Relaxed surfaces of In4As3P (Pmm2)

Miller indices refer to the conventional cell with roughly a = 4.4 Å, b = 8.7 Å, c = 6.1 Å. A slab's termination, or an adsorbate's site, needn't be the most stable one. Unless it was free, the lattice is the bulk crystal's, which may come from another functional.

A (010) slab (6 As, 8 In and 2 P atoms), relaxed in r2SCAN+rVV10 with the first 8 atoms held:
16
Lattice="4.2642 0 0 0 6.0316 0 0 0 29.3193" pbc="T T F"
In 0 0.012 11.435
As 2.132 4.509 11.435
As 0 1.497 13.599
In 2.132 3.029 13.618
P 2.132 4.516 15.701
In 0 5.952 15.701
As 0 1.497 17.803
In 2.132 3.029 17.783
P 2.132 4.357 6.979
In 0 5.568 7.601
In 2.132 3.066 9.193
As 0 1.531 9.276
As 2.132 4.562 19.932
In 0 0.075 20.055
In 2.132 2.619 21.662
As 0 1.322 22.399

A (010) slab (9 As, 12 In and 3 P atoms), relaxed in r2SCAN+rVV10 with the first 8 atoms held:
24
Lattice="4.2642 0 0 0 6.0316 0 0 0 37.7695" pbc="T T F"
As 0 1.497 15.701
In 2.132 3.029 15.721
P 2.132 4.516 17.803
In 0 5.952 17.803
As 0 1.497 19.905
In 2.132 3.029 19.886
In 0 0.012 22.069
As 2.132 4.509 22.069
As 0 1.329 6.881
In 2.132 2.6 7.673
In 0 5.978 9.148
P 2.132 4.534 9.302
As 0 1.487 11.327
In 2.132 3.037 11.403
In 0 0.036 13.513
As 2.132 4.53 13.558
As 0 1.512 24.218
In 2.132 3.045 24.269
In 0 5.962 26.306
P 2.132 4.513 26.364
As 0 1.525 28.418
In 2.132 3.07 28.513
In 0 5.62 30.152
As 2.132 4.312 30.863
